Relaxed structures from a DFT study of the surface groups on amorphous Si3N4 with 4.3 F and 4.3 NH per nm²

They can include metastable forms, forms that only their symmetry keeps from distorting, and reference structures, such as a clean host or a free molecule. Many lattices were held, and may come from another functional. Learned potentials proposed many of the starting structures, and made any amorphous part.

A slab (5 F, 18 H, 41 N and 31 Si atoms), relaxed in r2SCAN+rVV10 with the first 39 atoms held:
95
Lattice="10.7284 0 0 0.5929 10.8538 0 0 0 19" pbc="T T F"
H 2.188 4.547 4.75
H 5.754 2.33 4.93
H 10.494 4.261 4.919
H 3.997 7.335 5.148
H 6.981 8.052 5.167
H 3.483 2.948 5.339
H 5.228 4.858 5.536
H 6.258 10.457 5.477
Si 1.007 4.577 5.648
H 1.956 8.568 5.759
H 10.335 1.802 5.928
N 3.734 6.919 6.032
Si 5.192 1.868 6.228
N 8.811 6.255 6.233
H 2.967 10.382 6.224
N 5.474 0.144 6.303
N 3.711 2.662 6.286
H 8.732 0.884 6.355
H 11.187 8.916 6.358
N 0.959 6.191 6.456
Si 7.428 7.49 6.464
N 8.138 0.096 6.578
Si 4.791 5.75 6.632
Si 2.231 7.385 6.617
N 10.335 8.554 6.769
N 1.193 3.546 7.026
Si 10.277 6.88 7.151
N 3.258 10.443 7.183
Si 10.619 2.415 7.251
N 6.178 6.616 7.272
Si 6.697 0.455 7.457
Si 2.889 3.427 7.524
Si 9.291 9.658 7.533
N 6.376 2.136 7.589
N 9.094 3.269 7.735
Si 8.696 4.95 7.664
N 7.897 8.588 7.654
N 3.942 4.813 7.887
N 2.371 7.853 8.293
N 0.543 1.138 8.31
Si 2.267 0.799 8.368
Si 3.482 9.263 8.387
N 9.794 5.96 8.542
Si 7.495 3.033 8.565
N 7.269 4.74 8.633
N 3.085 2.27 8.753
N 4.98 8.641 8.778
Si 6.64 8.917 8.787
Si 6.42 6.199 8.961
N 7.105 10.531 9.097
N 9.644 10.512 9.062
Si 10.526 0.255 9.641
Si 3.924 5.097 9.577
N 3.425 10.565 9.559
N 7.057 7.578 9.819
Si 1.955 7.071 9.861
N 2.296 5.34 10.03
N 5.007 6.294 9.987
N 7.785 2.449 10.168
Si 10.017 5.752 10.21
Si 8.428 10.325 10.266
Si 3.657 2.458 10.383
N 4.645 3.804 10.392
Si 4.686 7.945 10.385
N 0.96 9.678 10.367
N 11.096 7.054 10.495
N 10.495 4.109 10.579
N 3.026 7.997 10.898
N 4.748 1.269 10.969
N 10.48 1.357 11.003
Si 9.423 2.743 10.981
Si 4.373 10.708 11.016
Si 1.428 4.243 11.094
N 8.954 8.857 11.125
Si 6.465 1.747 11.236
Si 10.636 8.567 11.189
N 2.207 2.709 11.317
H 4.989 4.092 11.303
N 8.705 6.021 11.285
Si 7.919 7.509 11.255
N 5.271 9.273 11.366
N 7.377 0.38 11.637
Si 2.127 9.364 11.61
Si 1.27 1.398 11.96
H 8.633 5.403 12.084
N 2.927 10.843 12.063
H 5.525 9.125 12.335
F 6.31 2.775 12.443
F 8.975 3.043 12.481
F 1.401 4.938 12.533
H 8.013 10.772 12.533
F 7.03 7.563 12.585
N 0.857 8.789 12.628
F 0.794 1.78 13.419
H 0.957 8.105 13.365

A slab (5 F, 18 H, 41 N and 31 Si atoms), relaxed in rev-vdW-DF2 with the first 39 atoms held:
95
Lattice="10.7284 0 0 0.5929 10.8538 0 0 0 19" pbc="T T F"
H 2.188 4.547 4.75
H 5.754 2.33 4.93
H 10.494 4.261 4.919
H 3.997 7.335 5.148
H 6.981 8.052 5.167
H 3.483 2.948 5.339
H 5.228 4.858 5.536
H 6.258 10.457 5.477
Si 1.007 4.577 5.648
H 1.956 8.568 5.759
H 10.335 1.802 5.928
N 3.734 6.919 6.032
Si 5.192 1.868 6.228
N 8.811 6.255 6.233
H 2.967 10.382 6.224
N 5.474 0.144 6.303
N 3.711 2.662 6.286
H 8.732 0.884 6.355
H 11.187 8.916 6.358
N 0.959 6.191 6.456
Si 7.428 7.49 6.464
N 8.138 0.096 6.578
Si 4.791 5.75 6.632
Si 2.231 7.385 6.617
N 10.335 8.554 6.769
N 1.193 3.546 7.026
Si 10.277 6.88 7.151
N 3.258 10.443 7.183
Si 10.619 2.415 7.251
N 6.178 6.616 7.272
Si 6.697 0.455 7.457
Si 2.889 3.427 7.524
Si 9.291 9.658 7.533
N 6.376 2.136 7.589
N 9.094 3.269 7.735
Si 8.696 4.95 7.664
N 7.897 8.588 7.654
N 3.942 4.813 7.887
N 2.371 7.853 8.293
N 0.538 1.139 8.326
Si 2.268 0.803 8.379
Si 3.481 9.26 8.398
Si 7.494 3.025 8.582
N 7.269 4.735 8.647
N 9.792 5.965 8.554
N 3.093 2.274 8.768
N 4.982 8.632 8.796
Si 6.645 8.923 8.805
Si 6.424 6.198 8.974
N 7.099 10.547 9.119
N 9.645 10.501 9.083
Si 3.923 5.089 9.588
N 3.418 10.563 9.583
Si 10.535 0.245 9.67
N 7.066 7.581 9.843
Si 1.946 7.074 9.873
N 2.287 5.331 10.037
N 5.018 6.281 10.015
N 7.786 2.439 10.195
Si 10.001 5.744 10.232
Si 8.424 10.333 10.302
Si 3.657 2.454 10.411
N 4.663 3.799 10.412
Si 4.698 7.935 10.414
N 0.967 9.659 10.404
N 11.084 7.048 10.527
N 10.49 4.097 10.596
N 3.032 7.983 10.927
N 4.752 1.264 11.003
Si 9.42 2.732 11.02
Si 4.38 10.698 11.048
N 10.481 1.34 11.05
Si 1.425 4.243 11.126
Si 10.625 8.561 11.242
N 8.938 8.861 11.188
Si 6.462 1.757 11.279
H 4.999 4.105 11.331
N 8.685 5.999 11.322
Si 7.904 7.5 11.307
N 2.21 2.704 11.361
N 5.292 9.263 11.403
N 7.388 0.392 11.691
Si 2.136 9.347 11.662
Si 1.274 1.386 12.016
H 8.627 5.376 12.13
N 2.944 10.83 12.117
H 5.52 9.107 12.388
F 6.297 2.806 12.492
F 8.972 3.052 12.535
F 1.396 4.952 12.577
H 8 10.758 12.585
F 7.005 7.534 12.653
N 0.856 8.779 12.688
H 0.952 8.09 13.435
F 0.798 1.766 13.493

A slab (5 F, 18 H, 41 N and 31 Si atoms), relaxed in PBEsol with the first 39 atoms held:
95
Lattice="10.7284 0 0 0.5929 10.8538 0 0 0 19" pbc="T T F"
H 2.188 4.547 4.75
H 5.754 2.33 4.93
H 10.494 4.261 4.919
H 3.997 7.335 5.148
H 6.981 8.052 5.167
H 3.483 2.948 5.339
H 5.228 4.858 5.536
H 6.258 10.457 5.477
Si 1.007 4.577 5.648
H 1.956 8.568 5.759
H 10.335 1.802 5.928
N 3.734 6.919 6.032
Si 5.192 1.868 6.228
N 8.811 6.255 6.233
H 2.967 10.382 6.224
N 5.474 0.144 6.303
N 3.711 2.662 6.286
H 8.732 0.884 6.355
H 11.187 8.916 6.358
N 0.959 6.191 6.456
Si 7.428 7.49 6.464
N 8.138 0.096 6.578
Si 4.791 5.75 6.632
Si 2.231 7.385 6.617
N 10.335 8.554 6.769
N 1.193 3.546 7.026
Si 10.277 6.88 7.151
N 3.258 10.443 7.183
Si 10.619 2.415 7.251
N 6.178 6.616 7.272
Si 6.697 0.455 7.457
Si 2.889 3.427 7.524
Si 9.291 9.658 7.533
N 6.376 2.136 7.589
N 9.094 3.269 7.735
Si 8.696 4.95 7.664
N 7.897 8.588 7.654
N 3.942 4.813 7.887
N 2.371 7.853 8.293
N 0.54 1.141 8.316
Si 2.267 0.803 8.372
Si 3.473 9.261 8.399
Si 7.498 3.027 8.573
N 7.268 4.737 8.642
N 9.796 5.962 8.551
N 3.092 2.272 8.763
N 4.982 8.638 8.778
Si 6.642 8.929 8.797
Si 6.418 6.2 8.968
N 9.65 10.505 9.071
N 7.105 10.55 9.11
Si 3.921 5.083 9.586
N 3.416 10.565 9.578
Si 10.537 0.249 9.656
N 7.04 7.591 9.847
Si 1.957 7.075 9.87
N 2.289 5.333 10.043
N 5.014 6.278 10.006
N 7.789 2.435 10.18
Si 10.009 5.746 10.227
Si 8.431 10.339 10.285
Si 3.652 2.45 10.403
N 4.66 3.792 10.405
Si 4.714 7.939 10.392
N 0.974 9.661 10.374
N 11.095 7.047 10.521
N 10.487 4.098 10.596
N 3.045 7.99 10.909
N 4.75 1.262 10.994
N 10.479 1.341 11.033
Si 9.418 2.73 11.004
Si 4.376 10.699 11.038
Si 1.422 4.242 11.12
Si 10.637 8.566 11.219
N 8.95 8.867 11.163
Si 6.46 1.754 11.253
N 2.207 2.704 11.35
H 5.004 4.088 11.325
N 8.694 6.015 11.309
Si 7.914 7.514 11.291
N 5.29 9.269 11.385
Si 2.144 9.354 11.627
N 7.387 0.392 11.671
Si 1.271 1.384 11.993
H 8.62 5.379 12.106
N 2.943 10.835 12.103
H 5.558 9.111 12.36
F 6.297 2.802 12.459
F 8.963 3.043 12.511
F 1.396 4.936 12.57
F 7.027 7.564 12.637
H 8 10.755 12.564
N 0.867 8.794 12.657
H 0.963 8.113 13.411
F 0.795 1.758 13.466
